Relaxed structures from a DFT study of an adlayer of CH3 on Ir(211)

They can include metastable forms and reference structures, such as a clean host or a free molecule. Learned potentials proposed many of the starting structures, and made any amorphous part.

A slab (C10H30Ir72), relaxed in rev-vdW-DF2 with the first 36 atoms held:
112
Lattice="10.5678 0 0 -2.1136 10.3543 0 0 0 25" pbc="T T F"
Ir 9.511 0.863 6
Ir 7.397 2.589 6
Ir 5.284 4.314 6
Ir 3.17 6.04 6
Ir 1.057 7.766 6
Ir -1.057 9.492 6
Ir 3.523 0 6.788
Ir 1.409 1.726 6.788
Ir -0.705 3.451 6.788
Ir 7.75 5.177 6.788
Ir 5.636 6.903 6.788
Ir 3.523 8.629 6.788
Ir 5.988 0.863 7.575
Ir 3.875 2.589 7.575
Ir 1.761 4.314 7.575
Ir -0.352 6.04 7.575
Ir 8.102 7.766 7.575
Ir 5.988 9.492 7.575
Ir 0 0 8.363
Ir 8.454 1.726 8.363
Ir 6.341 3.451 8.363
Ir 4.227 5.177 8.363
Ir 2.114 6.903 8.363
Ir 0 8.629 8.363
Ir 2.466 0.863 9.151
Ir 0.352 2.589 9.151
Ir 8.806 4.314 9.151
Ir 6.693 6.04 9.151
Ir 4.579 7.766 9.151
Ir 2.466 9.492 9.151
Ir 7.045 0 9.938
Ir 4.932 1.726 9.938
Ir 2.818 3.451 9.938
Ir 0.705 5.177 9.938
Ir -1.409 6.903 9.938
Ir 7.045 8.629 9.938
Ir 9.51 0.85 10.709
Ir 7.391 2.574 10.698
Ir 5.271 4.305 10.698
Ir 3.158 6.036 10.709
Ir 1.05 7.757 10.721
Ir -1.064 9.483 10.721
Ir 1.395 1.701 11.517
Ir 9.863 3.419 11.476
Ir 7.741 5.166 11.451
Ir 5.604 6.896 11.476
Ir 3.501 8.609 11.517
Ir 1.396 10.338 11.524
Ir 5.984 0.857 12.274
Ir 3.87 2.583 12.274
Ir 1.761 4.319 12.28
Ir -0.336 6.059 12.274
Ir 8.117 7.785 12.274
Ir 5.993 9.492 12.28
Ir 8.433 1.711 13.09
Ir 6.345 3.456 13.069
Ir 4.217 5.154 13.09
Ir 2.113 6.883 13.092
Ir -0.005 8.621 13.092
Ir 8.435 10.35 13.092
Ir 8.778 4.306 13.728
Ir 6.69 6.01 13.728
Ir 2.457 0.873 13.894
Ir 0.309 2.623 13.88
Ir 4.621 7.729 13.88
Ir 2.478 9.485 13.895
Ir 4.965 1.767 14.542
Ir 2.792 3.425 14.59
Ir 0.67 5.194 14.56
Ir 9.046 6.765 14.602
Ir 7.067 8.597 14.559
Ir 4.911 10.322 14.591
C 10.015 2.482 15.825
C 4.65 6.855 15.823
C 1.959 0.409 15.889
H 9.652 1.456 15.941
H 3.709 6.307 15.941
H 1.125 8.468 15.933
C 2.124 8.909 15.892
H -0.356 9.691 15.935
H 9.151 3.154 15.975
H 5.471 6.13 15.969
C 5.845 2.837 16.117
H 6.938 2.763 16.098
H 5.549 3.892 16.105
H 1.079 0.956 16.221
H 2.854 8.179 16.234
H 2.8 0.654 16.544
C 0.997 5.823 16.518
C 8.528 6.137 16.549
C 7.625 9.051 16.512
H 2.166 9.789 16.54
H 0.202 2.724 16.584
H 4.749 7.639 16.584
C 7 0.067 16.675
C 2.901 3.424 16.674
H 8.834 5.1 16.737
H 2.066 5.865 16.749
H 7.449 6.218 16.73
H 0.552 6.797 16.737
H 8.671 8.818 16.726
H 7.447 10.106 16.743
H 6.003 0.335 17.041
H 7.717 0.833 17.012
H 5.458 2.355 17.029
H 3.37 2.505 17.041
H 3.502 4.284 17.009
H 1.897 3.497 17.108
H 5.165 9.454 17.107
H 0.512 5.063 17.153
H 6.984 8.421 17.152
H 9.056 6.795 17.254

A slab (C10H30Ir72), relaxed in rev-vdW-DF2 with the first 36 atoms held:
112
Lattice="10.5678 0 0 -2.1136 10.3543 0 0 0 25" pbc="T T F"
Ir 9.511 0.863 6
Ir 7.397 2.589 6
Ir 5.284 4.314 6
Ir 3.17 6.04 6
Ir 1.057 7.766 6
Ir -1.057 9.492 6
Ir 3.523 0 6.788
Ir 1.409 1.726 6.788
Ir -0.705 3.451 6.788
Ir 7.75 5.177 6.788
Ir 5.636 6.903 6.788
Ir 3.523 8.629 6.788
Ir 5.988 0.863 7.575
Ir 3.875 2.589 7.575
Ir 1.761 4.314 7.575
Ir -0.352 6.04 7.575
Ir 8.102 7.766 7.575
Ir 5.988 9.492 7.575
Ir 0 0 8.363
Ir 8.454 1.726 8.363
Ir 6.341 3.451 8.363
Ir 4.227 5.177 8.363
Ir 2.114 6.903 8.363
Ir 0 8.629 8.363
Ir 2.466 0.863 9.151
Ir 0.352 2.589 9.151
Ir 8.806 4.314 9.151
Ir 6.693 6.04 9.151
Ir 4.579 7.766 9.151
Ir 2.466 9.492 9.151
Ir 7.045 0 9.938
Ir 4.932 1.726 9.938
Ir 2.818 3.451 9.938
Ir 0.705 5.177 9.938
Ir -1.409 6.903 9.938
Ir 7.045 8.629 9.938
Ir 9.505 0.853 10.704
Ir 7.388 2.579 10.709
Ir 5.27 4.304 10.712
Ir 3.165 6.036 10.716
Ir 1.052 7.749 10.713
Ir -1.066 9.486 10.708
Ir 1.394 1.717 11.481
Ir 9.855 3.429 11.481
Ir 7.725 5.167 11.475
Ir 5.614 6.888 11.518
Ir 3.506 8.605 11.515
Ir 1.403 10.33 11.484
Ir 5.992 0.858 12.275
Ir 3.887 2.602 12.275
Ir 1.769 4.314 12.285
Ir -0.331 6.047 12.269
Ir 8.104 7.768 12.27
Ir 5.99 9.488 12.28
Ir 10.559 0.003 13.087
Ir 8.435 1.717 13.098
Ir 6.345 3.439 13.084
Ir 4.212 5.162 13.087
Ir 2.102 6.893 13.089
Ir -0.019 8.627 13.09
Ir 2.442 0.874 13.751
Ir 8.809 4.324 13.75
Ir 0.306 2.586 13.886
Ir 6.705 6.022 13.865
Ir 4.568 7.764 13.885
Ir 2.42 9.526 13.881
Ir 7.076 8.612 14.543
Ir 4.947 1.732 14.553
Ir 2.771 3.348 14.601
Ir 0.709 5.154 14.56
Ir 9.136 6.822 14.587
Ir 4.917 10.303 14.595
C 6.409 5.338 15.832
C 1.547 9.424 15.824
H 9.185 1.91 15.873
C -0.375 2.344 15.88
H 5.424 4.869 15.855
H 3.921 6.167 15.894
C 4.113 7.242 15.872
H 1.062 8.446 15.917
H 0.765 10.189 16.001
H 7.174 4.603 16.117
H 3.233 7.78 16.224
H -1.508 9.387 16.219
C 7.964 9.398 16.256
H 9.721 0.062 16.406
H 0.327 1.676 16.392
C 5.612 2.328 16.431
H -0.415 3.307 16.409
H 6.704 2.4 16.477
C 1.329 5.701 16.471
H 6.436 6.179 16.53
H 4.963 7.472 16.521
H 1.184 6.772 16.642
H 2.322 9.555 16.59
C 2.664 2.974 16.662
H 5.182 3.287 16.714
H 2.372 5.455 16.668
C 9.078 6.616 16.669
C 5.046 10.155 16.675
H 2.926 1.937 16.913
H 1.653 3.181 17.021
H 9.261 5.578 16.974
H 8.095 6.91 17.043
H 5.555 9.246 17.005
H 7.702 0.671 17.073
H 5.256 1.556 17.13
H -0.729 7.271 17.117
H 7.62 8.767 17.09
H 4.031 10.147 17.094
H 3.365 3.646 17.18
H 0.69 5.135 17.166

A slab (C10H30Ir72), relaxed in rev-vdW-DF2 with the first 36 atoms held:
112
Lattice="10.5678 0 0 -2.1136 10.3543 0 0 0 25" pbc="T T F"
Ir 9.511 0.863 6
Ir 7.397 2.589 6
Ir 5.284 4.314 6
Ir 3.17 6.04 6
Ir 1.057 7.766 6
Ir -1.057 9.492 6
Ir 3.523 0 6.788
Ir 1.409 1.726 6.788
Ir -0.705 3.451 6.788
Ir 7.75 5.177 6.788
Ir 5.636 6.903 6.788
Ir 3.523 8.629 6.788
Ir 5.988 0.863 7.575
Ir 3.875 2.589 7.575
Ir 1.761 4.314 7.575
Ir -0.352 6.04 7.575
Ir 8.102 7.766 7.575
Ir 5.988 9.492 7.575
Ir 0 0 8.363
Ir 8.454 1.726 8.363
Ir 6.341 3.451 8.363
Ir 4.227 5.177 8.363
Ir 2.114 6.903 8.363
Ir 0 8.629 8.363
Ir 2.466 0.863 9.151
Ir 0.352 2.589 9.151
Ir 8.806 4.314 9.151
Ir 6.693 6.04 9.151
Ir 4.579 7.766 9.151
Ir 2.466 9.492 9.151
Ir 7.045 0 9.938
Ir 4.932 1.726 9.938
Ir 2.818 3.451 9.938
Ir 0.705 5.177 9.938
Ir -1.409 6.903 9.938
Ir 7.045 8.629 9.938
Ir 9.501 0.86 10.707
Ir 7.389 2.576 10.719
Ir 5.275 4.304 10.72
Ir 3.169 6.029 10.706
Ir 1.045 7.757 10.716
Ir -1.061 9.481 10.713
Ir 1.38 1.717 11.472
Ir 9.839 3.434 11.517
Ir 7.734 5.156 11.515
Ir 5.624 6.878 11.514
Ir 3.519 8.598 11.473
Ir 1.39 10.33 11.466
Ir 6.007 0.879 12.27
Ir 3.889 2.61 12.272
Ir 1.766 4.32 12.272
Ir -0.35 6.024 12.265
Ir 8.088 7.767 12.262
Ir 5.994 9.499 12.274
Ir 8.454 1.703 13.092
Ir 6.335 3.437 13.089
Ir 4.202 5.174 13.083
Ir 2.103 6.895 13.094
Ir 8.448 10.342 13.091
Ir 0.025 8.659 13.261
Ir 2.469 0.894 13.738
Ir 2.496 9.501 13.738
Ir 0.386 2.568 13.883
Ir 8.804 4.292 13.898
Ir 6.667 6.023 13.889
Ir 4.555 7.8 13.886
Ir 9.104 6.844 14.501
Ir 7.039 0.019 14.566
Ir 4.85 1.626 14.587
Ir 2.831 3.444 14.561
Ir 0.669 5.148 14.575
Ir 7.02 8.576 14.574
C -0.07 8.509 15.38
C 6.062 5.466 15.837
H 0.924 8.281 15.787
H -0.486 9.428 15.81
C 0.394 1.77 15.857
C 8.498 3.794 15.931
H 6.149 4.381 15.929
C 3.81 7.664 15.878
H 1.19 1.025 16.018
H 9.995 1.278 16.002
H 7.642 3.113 15.972
H 5.026 5.744 15.999
H 3.26 6.719 15.953
H -0.711 7.704 15.96
H 3.116 8.481 16.135
H 9.373 3.305 16.353
C 3.271 3.899 16.546
H 8.287 4.699 16.507
C 7.391 0.532 16.553
C 4.356 1.037 16.551
H 0.54 2.572 16.59
C 0.596 5.49 16.639
H 6.7 5.964 16.578
H 4.646 7.687 16.587
C 7.39 8.591 16.633
H 3.278 1.119 16.743
H 4.672 0.008 16.762
H 8.461 0.581 16.775
H 6.932 1.487 16.827
H 4.312 3.677 16.793
H 3.07 4.95 16.773
H 1.329 6.261 16.926
H 7.978 9.482 16.905
H -0.403 5.806 16.974
H 7.93 7.694 16.974
H 4.885 1.713 17.24
H 2.61 3.262 17.158
H 0.844 4.555 17.161
H 6.426 8.624 17.158
H 4.818 10.085 17.157

A slab (C10H30Ir72), relaxed in rev-vdW-DF2 with the first 36 atoms held:
112
Lattice="10.5678 0 0 -2.1136 10.3543 0 0 0 25" pbc="T T F"
Ir 9.511 0.863 6
Ir 7.397 2.589 6
Ir 5.284 4.314 6
Ir 3.17 6.04 6
Ir 1.057 7.766 6
Ir -1.057 9.492 6
Ir 3.523 0 6.788
Ir 1.409 1.726 6.788
Ir -0.705 3.451 6.788
Ir 7.75 5.177 6.788
Ir 5.636 6.903 6.788
Ir 3.523 8.629 6.788
Ir 5.988 0.863 7.575
Ir 3.875 2.589 7.575
Ir 1.761 4.314 7.575
Ir -0.352 6.04 7.575
Ir 8.102 7.766 7.575
Ir 5.988 9.492 7.575
Ir 0 0 8.363
Ir 8.454 1.726 8.363
Ir 6.341 3.451 8.363
Ir 4.227 5.177 8.363
Ir 2.114 6.903 8.363
Ir 0 8.629 8.363
Ir 2.466 0.863 9.151
Ir 0.352 2.589 9.151
Ir 8.806 4.314 9.151
Ir 6.693 6.04 9.151
Ir 4.579 7.766 9.151
Ir 2.466 9.492 9.151
Ir 7.045 0 9.938
Ir 4.932 1.726 9.938
Ir 2.818 3.451 9.938
Ir 0.705 5.177 9.938
Ir -1.409 6.903 9.938
Ir 7.045 8.629 9.938
Ir 9.504 0.855 10.702
Ir 7.378 2.569 10.728
Ir 5.269 4.292 10.728
Ir 3.164 6.032 10.702
Ir 1.036 7.746 10.729
Ir -1.072 9.467 10.729
Ir 1.388 1.713 11.472
Ir 9.857 3.429 11.471
Ir 7.727 5.15 11.469
Ir 5.616 6.892 11.471
Ir 3.515 8.605 11.472
Ir 1.386 10.326 11.468
Ir 6.005 0.867 12.277
Ir 3.876 2.605 12.278
Ir 1.768 4.323 12.281
Ir -0.337 6.044 12.28
Ir 8.103 7.781 12.28
Ir 5.996 9.5 12.281
Ir 8.46 1.717 13.097
Ir 4.217 5.181 13.096
Ir 2.114 6.894 13.097
Ir 8.444 10.353 13.096
Ir 6.366 3.484 13.227
Ir 0.022 8.658 13.238
Ir 2.447 0.906 13.748
Ir 8.856 4.3 13.746
Ir 6.67 6.085 13.747
Ir 2.512 9.481 13.748
Ir 0.35 2.579 13.901
Ir 4.57 7.761 13.9
Ir 4.815 1.58 14.632
Ir 2.809 3.414 14.569
Ir 0.669 5.151 14.575
Ir 9.039 6.754 14.633
Ir 7.025 8.585 14.577
Ir 4.9 10.339 14.568
C 6.326 3.447 15.318
C -0.027 8.617 15.333
H 7.313 3.219 15.745
H 5.909 4.374 15.738
H 0.961 8.393 15.762
H -0.449 9.543 15.753
C 0.027 2.105 15.937
H 5.669 2.658 15.866
C 4.17 7.347 15.936
H -0.683 7.824 15.88
H -0.204 1.037 15.996
H 3.167 6.913 15.996
H 9.752 2.693 16.331
H 4.91 6.634 16.328
C 7.344 0.592 16.538
C 4.163 0.758 16.501
H 0.921 2.315 16.538
C 3.323 3.84 16.549
C 8.369 5.917 16.488
H 4.202 8.264 16.539
H 3.073 0.842 16.612
H 8.339 1.048 16.608
H 3.61 4.896 16.621
H 8.651 4.859 16.573
C 0.874 5.595 16.605
H 7.28 6.006 16.593
C 7.397 8.857 16.614
H 2.34 10.057 16.596
H 6.612 1.305 16.922
H 4.14 3.233 16.944
H 1.921 5.762 16.868
H 0.301 6.465 16.934
H 7.394 9.918 16.876
H 8.34 8.426 16.958
H 6.573 8.354 17.148
H 2.434 3.658 17.168
H 0.504 4.71 17.151
H 5.194 10.047 17.17
H 4.633 1.313 17.326
H 8.839 6.461 17.319

A slab (C11H33Ir72), relaxed in rev-vdW-DF2 with the first 36 atoms held:
116
Lattice="10.5678 0 0 -2.1136 10.3543 0 0 0 25" pbc="T T F"
Ir 9.511 0.863 6
Ir 7.397 2.589 6
Ir 5.284 4.314 6
Ir 3.17 6.04 6
Ir 1.057 7.766 6
Ir -1.057 9.492 6
Ir 3.523 0 6.788
Ir 1.409 1.726 6.788
Ir -0.705 3.451 6.788
Ir 7.75 5.177 6.788
Ir 5.636 6.903 6.788
Ir 3.523 8.629 6.788
Ir 5.988 0.863 7.575
Ir 3.875 2.589 7.575
Ir 1.761 4.314 7.575
Ir -0.352 6.04 7.575
Ir 8.102 7.766 7.575
Ir 5.988 9.492 7.575
Ir 0 0 8.363
Ir 8.454 1.726 8.363
Ir 6.341 3.451 8.363
Ir 4.227 5.177 8.363
Ir 2.114 6.903 8.363
Ir 0 8.629 8.363
Ir 2.466 0.863 9.151
Ir 0.352 2.589 9.151
Ir 8.806 4.314 9.151
Ir 6.693 6.04 9.151
Ir 4.579 7.766 9.151
Ir 2.466 9.492 9.151
Ir 7.045 0 9.938
Ir 4.932 1.726 9.938
Ir 2.818 3.451 9.938
Ir 0.705 5.177 9.938
Ir -1.409 6.903 9.938
Ir 7.045 8.629 9.938
Ir 9.501 0.858 10.705
Ir 7.392 2.584 10.71
Ir 5.28 4.307 10.715
Ir 3.166 6.041 10.711
Ir 1.053 7.75 10.709
Ir -1.064 9.483 10.7
Ir 1.389 1.714 11.475
Ir 9.841 3.436 11.514
Ir 7.734 5.156 11.513
Ir 5.62 6.889 11.516
Ir 3.505 8.607 11.512
Ir 1.407 10.329 11.478
Ir 5.995 0.86 12.276
Ir 3.893 2.61 12.268
Ir 1.765 4.322 12.276
Ir -0.351 6.035 12.287
Ir 8.103 7.761 12.274
Ir 5.988 9.492 12.281
Ir 8.442 1.704 13.087
Ir 6.346 3.433 13.078
Ir 4.204 5.176 13.076
Ir 2.095 6.896 13.086
Ir -0.022 8.617 13.085
Ir 8.447 10.333 13.064
Ir 2.466 0.871 13.736
Ir 0.371 2.555 13.843
Ir 8.831 4.301 13.889
Ir 6.675 6.044 13.863
Ir 4.563 7.801 13.877
Ir 2.41 9.526 13.874
Ir 4.936 1.742 14.553
Ir 2.783 3.37 14.593
Ir 0.737 5.163 14.571
Ir 9.139 6.857 14.595
Ir 7.052 8.617 14.562
Ir 4.912 10.337 14.597
C 0.108 1.683 15.737
C 6.05 5.365 15.746
H 9.654 1.303 15.753
H 4.963 5.28 15.788
C 1.47 9.479 15.792
H 0.803 0.853 15.915
C 8.684 3.783 15.932
H 6.462 4.376 15.878
H 3.598 6.467 15.904
C 4.053 7.454 15.889
H 1.086 8.463 15.937
H 0.604 10.164 15.904
H 8.269 2.772 15.995
H 3.347 8.182 16.281
H 9.666 3.796 16.408
C 5.442 2.335 16.479
H 0.246 2.423 16.524
H 8.054 4.494 16.458
C 1.341 5.743 16.477
H 6.407 6.043 16.532
H 4.959 7.46 16.501
H -1.807 9.22 16.537
C 7.669 9.206 16.456
H 6.519 2.304 16.65
H 1.171 6.81 16.648
H 2.192 9.746 16.574
C 2.638 3.082 16.666
H 5.081 3.336 16.699
H 2.385 5.514 16.687
C 9.142 6.74 16.681
H 7.281 10.183 16.727
C 4.913 10.254 16.687
H 2.831 2.035 16.936
H 1.647 3.359 17.026
H -1.009 5.8 17.036
H 8.115 6.813 17.05
H 5.33 9.313 17.047
H 7.626 0.731 17.089
H 4.94 1.619 17.149
H -0.834 7.571 17.095
H 3.893 10.344 17.071
H 3.37 3.726 17.173
H 0.723 5.163 17.18
H 7.258 8.458 17.153

A slab (C11H33Ir72), relaxed in rev-vdW-DF2 with the first 36 atoms held:
116
Lattice="10.5678 0 0 -2.1136 10.3543 0 0 0 25" pbc="T T F"
Ir 9.511 0.863 6
Ir 7.397 2.589 6
Ir 5.284 4.314 6
Ir 3.17 6.04 6
Ir 1.057 7.766 6
Ir -1.057 9.492 6
Ir 3.523 0 6.788
Ir 1.409 1.726 6.788
Ir -0.705 3.451 6.788
Ir 7.75 5.177 6.788
Ir 5.636 6.903 6.788
Ir 3.523 8.629 6.788
Ir 5.988 0.863 7.575
Ir 3.875 2.589 7.575
Ir 1.761 4.314 7.575
Ir -0.352 6.04 7.575
Ir 8.102 7.766 7.575
Ir 5.988 9.492 7.575
Ir 0 0 8.363
Ir 8.454 1.726 8.363
Ir 6.341 3.451 8.363
Ir 4.227 5.177 8.363
Ir 2.114 6.903 8.363
Ir 0 8.629 8.363
Ir 2.466 0.863 9.151
Ir 0.352 2.589 9.151
Ir 8.806 4.314 9.151
Ir 6.693 6.04 9.151
Ir 4.579 7.766 9.151
Ir 2.466 9.492 9.151
Ir 7.045 0 9.938
Ir 4.932 1.726 9.938
Ir 2.818 3.451 9.938
Ir 0.705 5.177 9.938
Ir -1.409 6.903 9.938
Ir 7.045 8.629 9.938
Ir 9.505 0.86 10.702
Ir 7.393 2.586 10.713
Ir 5.278 4.305 10.713
Ir 3.167 6.038 10.713
Ir 1.056 7.755 10.704
Ir -1.069 9.478 10.706
Ir 1.391 1.712 11.475
Ir 9.845 3.438 11.51
Ir 7.73 5.157 11.515
Ir 5.621 6.883 11.52
Ir 3.508 8.609 11.507
Ir 1.404 10.33 11.478
Ir 6.001 0.862 12.278
Ir 3.893 2.604 12.265
Ir 1.768 4.323 12.277
Ir -0.351 6.037 12.277
Ir 8.099 7.76 12.282
Ir 5.988 9.491 12.277
Ir 8.447 1.698 13.075
Ir 6.334 3.443 13.082
Ir 4.214 5.166 13.088
Ir 2.087 6.894 13.073
Ir -0.021 8.618 13.086
Ir 8.449 10.34 13.076
Ir 2.462 0.871 13.738
Ir 0.384 2.571 13.849
Ir 8.816 4.291 13.865
Ir 6.689 6.064 13.896
Ir 4.544 7.773 13.862
Ir 2.407 9.528 13.874
Ir 4.944 1.732 14.553
Ir 2.804 3.381 14.587
Ir 0.716 5.151 14.567
Ir 9.149 6.859 14.594
Ir 7.054 8.64 14.564
Ir 4.897 10.302 14.599
H 9.816 1.277 15.791
C 0.172 1.846 15.806
H 8.447 2.449 15.784
C 8.37 3.536 15.772
H 3.865 6.147 15.831
C 3.807 7.234 15.759
C 1.499 9.446 15.811
H 2.772 7.534 15.877
H 0.909 8.523 15.869
H 7.344 3.794 15.993
H 5.448 5.117 16.038
C 6.294 5.807 15.954
H 0.806 10.284 16.023
H 0.992 1.184 16.109
H 6.033 6.755 16.43
C 7.724 9.288 16.424
C 5.499 2.31 16.468
H 0.092 2.678 16.51
H 9.047 3.967 16.521
H 7.164 5.405 16.462
C 1.257 5.664 16.507
H 4.407 7.702 16.543
H -1.75 9.329 16.472
H 5.27 3.362 16.648
H 2.286 9.459 16.575
H 6.554 2.141 16.665
C 2.728 3.105 16.664
H 2.307 5.471 16.72
H 1.043 6.715 16.714
C 9.156 6.773 16.681
C 4.899 10.15 16.685
H 7.314 10.258 16.692
H 2.946 2.067 16.941
H 1.739 3.36 17.041
H -1.114 5.784 17.035
H 5.323 9.203 17.029
H 7.618 0.611 17.113
H 4.898 1.685 17.148
H 3.465 3.766 17.143
H 8.16 6.981 17.069
H -0.716 7.526 17.082
H 7.346 8.553 17.149
H 3.878 10.239 17.07
H 0.638 5.034 17.167

A slab (C11H33Ir72), relaxed in rev-vdW-DF2 with the first 36 atoms held:
116
Lattice="10.5678 0 0 -2.1136 10.3543 0 0 0 25" pbc="T T F"
Ir 9.511 0.863 6
Ir 7.397 2.589 6
Ir 5.284 4.314 6
Ir 3.17 6.04 6
Ir 1.057 7.766 6
Ir -1.057 9.492 6
Ir 3.523 0 6.788
Ir 1.409 1.726 6.788
Ir -0.705 3.451 6.788
Ir 7.75 5.177 6.788
Ir 5.636 6.903 6.788
Ir 3.523 8.629 6.788
Ir 5.988 0.863 7.575
Ir 3.875 2.589 7.575
Ir 1.761 4.314 7.575
Ir -0.352 6.04 7.575
Ir 8.102 7.766 7.575
Ir 5.988 9.492 7.575
Ir 0 0 8.363
Ir 8.454 1.726 8.363
Ir 6.341 3.451 8.363
Ir 4.227 5.177 8.363
Ir 2.114 6.903 8.363
Ir 0 8.629 8.363
Ir 2.466 0.863 9.151
Ir 0.352 2.589 9.151
Ir 8.806 4.314 9.151
Ir 6.693 6.04 9.151
Ir 4.579 7.766 9.151
Ir 2.466 9.492 9.151
Ir 7.045 0 9.938
Ir 4.932 1.726 9.938
Ir 2.818 3.451 9.938
Ir 0.705 5.177 9.938
Ir -1.409 6.903 9.938
Ir 7.045 8.629 9.938
Ir 9.501 0.856 10.705
Ir 7.389 2.577 10.715
Ir 5.277 4.305 10.716
Ir 3.165 6.029 10.702
Ir 1.045 7.752 10.714
Ir -1.065 9.483 10.709
Ir 1.382 1.72 11.463
Ir 9.84 3.439 11.518
Ir 7.743 5.164 11.515
Ir 5.631 6.879 11.514
Ir 3.519 8.597 11.467
Ir 1.389 10.328 11.459
Ir 6 0.875 12.27
Ir 3.891 2.608 12.273
Ir 1.757 4.323 12.276
Ir -0.357 6.035 12.3
Ir 8.109 7.763 12.289
Ir 6.002 9.494 12.277
Ir 8.456 1.704 13.084
Ir 6.344 3.433 13.065
Ir 4.199 5.179 13.065
Ir 2.107 6.891 13.087
Ir -2.111 10.348 13.086
Ir 0.017 8.643 13.211
Ir 2.45 0.897 13.72
Ir 2.506 9.483 13.729
Ir 0.391 2.58 13.879
Ir 8.815 4.29 13.884
Ir 6.658 6.027 13.874
Ir 4.571 7.805 13.89
Ir 7.014 0.025 14.568
Ir 4.818 1.589 14.597
Ir 2.839 3.42 14.564
Ir 0.707 5.166 14.584
Ir 7.027 8.612 14.563
Ir 9.059 6.813 14.677
C 0.216 8.703 15.295
H 6.008 4.152 15.684
C 5.872 5.239 15.665
H 4.806 5.428 15.719
H 1.246 8.519 15.652
H 8.187 2.575 15.809
H -0.333 7.849 15.806
H -0.197 9.612 15.752
C 0.376 1.939 15.895
C 8.496 3.617 15.856
C 4.062 7.651 15.941
H 3.521 6.709 16.045
H 1.05 1.092 16.082
H 9.918 1.631 16.095
H 7.717 4.208 16.328
H 3.41 8.464 16.287
H 9.416 3.708 16.438
C 4.208 0.861 16.494
H 6.367 5.704 16.524
C 7.601 9.241 16.453
H 7.554 10.323 16.518
C 7.178 0.596 16.574
H 3.123 0.938 16.633
H 0.648 2.756 16.571
C 3.332 3.689 16.579
C 1.059 5.689 16.569
H 4.964 7.634 16.566
H 2.085 6.04 16.698
H 8.61 8.937 16.73
H 2.395 10.172 16.651
H 6.618 1.504 16.818
H 4.35 3.371 16.816
C 8.696 6.536 16.763
H 8.218 0.765 16.858
H 3.237 4.737 16.869
H 0.404 6.468 16.955
H 7.645 6.714 16.995
H 8.985 5.531 17.067
H 2.622 3.085 17.167
H 0.913 4.78 17.177
H 6.879 8.797 17.159
H 4.667 10.11 17.168
H 4.695 1.476 17.263
H -1.295 7.252 17.365

A slab (C11H33Ir72), relaxed in rev-vdW-DF2 with the first 36 atoms held:
116
Lattice="10.5678 0 0 -2.1136 10.3543 0 0 0 25" pbc="T T F"
Ir 9.511 0.863 6
Ir 7.397 2.589 6
Ir 5.284 4.314 6
Ir 3.17 6.04 6
Ir 1.057 7.766 6
Ir -1.057 9.492 6
Ir 3.523 0 6.788
Ir 1.409 1.726 6.788
Ir -0.705 3.451 6.788
Ir 7.75 5.177 6.788
Ir 5.636 6.903 6.788
Ir 3.523 8.629 6.788
Ir 5.988 0.863 7.575
Ir 3.875 2.589 7.575
Ir 1.761 4.314 7.575
Ir -0.352 6.04 7.575
Ir 8.102 7.766 7.575
Ir 5.988 9.492 7.575
Ir 0 0 8.363
Ir 8.454 1.726 8.363
Ir 6.341 3.451 8.363
Ir 4.227 5.177 8.363
Ir 2.114 6.903 8.363
Ir 0 8.629 8.363
Ir 2.466 0.863 9.151
Ir 0.352 2.589 9.151
Ir 8.806 4.314 9.151
Ir 6.693 6.04 9.151
Ir 4.579 7.766 9.151
Ir 2.466 9.492 9.151
Ir 7.045 0 9.938
Ir 4.932 1.726 9.938
Ir 2.818 3.451 9.938
Ir 0.705 5.177 9.938
Ir -1.409 6.903 9.938
Ir 7.045 8.629 9.938
Ir 9.505 0.844 10.718
Ir 7.389 2.588 10.7
Ir 5.277 4.308 10.714
Ir 3.169 6.039 10.71
Ir 1.053 7.752 10.708
Ir -1.072 9.483 10.714
Ir 1.404 1.705 11.441
Ir 9.835 3.438 11.49
Ir 7.731 5.166 11.512
Ir 5.624 6.89 11.519
Ir 3.509 8.604 11.512
Ir 1.41 10.323 11.463
Ir 5.996 0.858 12.277
Ir 3.892 2.605 12.265
Ir 1.765 4.325 12.277
Ir -0.36 6.043 12.283
Ir 8.104 7.786 12.297
Ir 5.989 9.485 12.302
Ir 8.411 1.715 13.056
Ir 6.341 3.437 13.082
Ir 4.21 5.176 13.073
Ir 2.09 6.899 13.084
Ir -0.022 8.621 13.086
Ir 10.552 0.004 13.296
Ir 2.503 0.857 13.717
Ir 0.374 2.606 13.754
Ir 8.83 4.279 13.898
Ir 6.684 6.02 13.872
Ir 4.556 7.782 13.885
Ir 2.405 9.511 13.877
Ir 4.914 1.746 14.552
Ir 2.759 3.344 14.59
Ir 0.746 5.16 14.561
Ir 9.148 6.836 14.595
Ir 7.001 8.546 14.604
Ir 4.879 10.332 14.595
C -0.044 0.911 15.221
H 0.167 2.045 15.467
H 9.515 0.832 15.631
H 5.056 5.237 15.832
C 6.14 5.35 15.784
C 1.491 9.358 15.8
H 0.711 0.453 15.874
H 8.234 2.616 15.919
C 8.755 3.582 15.908
H 6.585 4.377 15.945
H 3.645 6.403 15.91
C 4.073 7.402 15.899
H 1.167 8.319 15.926
H 0.594 9.991 15.919
H 9.753 3.454 16.348
H 3.347 8.111 16.291
C 5.266 2.408 16.496
H 8.223 4.306 16.526
C 1.425 5.593 16.489
H 4.976 7.428 16.514
C 2.322 2.753 16.573
H 6.477 6.057 16.552
C 7.451 8.939 16.609
H 2.206 9.647 16.58
H 2.562 1.695 16.746
H 6.337 2.406 16.722
H 4.865 3.405 16.681
H 2.471 5.329 16.659
C -1.335 6.64 16.674
H 1.288 6.654 16.722
C 4.798 10.319 16.685
H 1.27 2.92 16.836
H 8.53 8.922 16.782
H 7.065 9.902 16.942
H 5.895 0.143 17.041
H -0.917 5.686 16.988
H 7.557 0.762 17.092
H 8.221 6.712 17.08
H -0.718 7.451 17.091
H 5.129 9.356 17.074
H 4.749 1.691 17.153
H 0.814 4.985 17.174
H 6.975 8.148 17.212
H 2.935 3.361 17.252
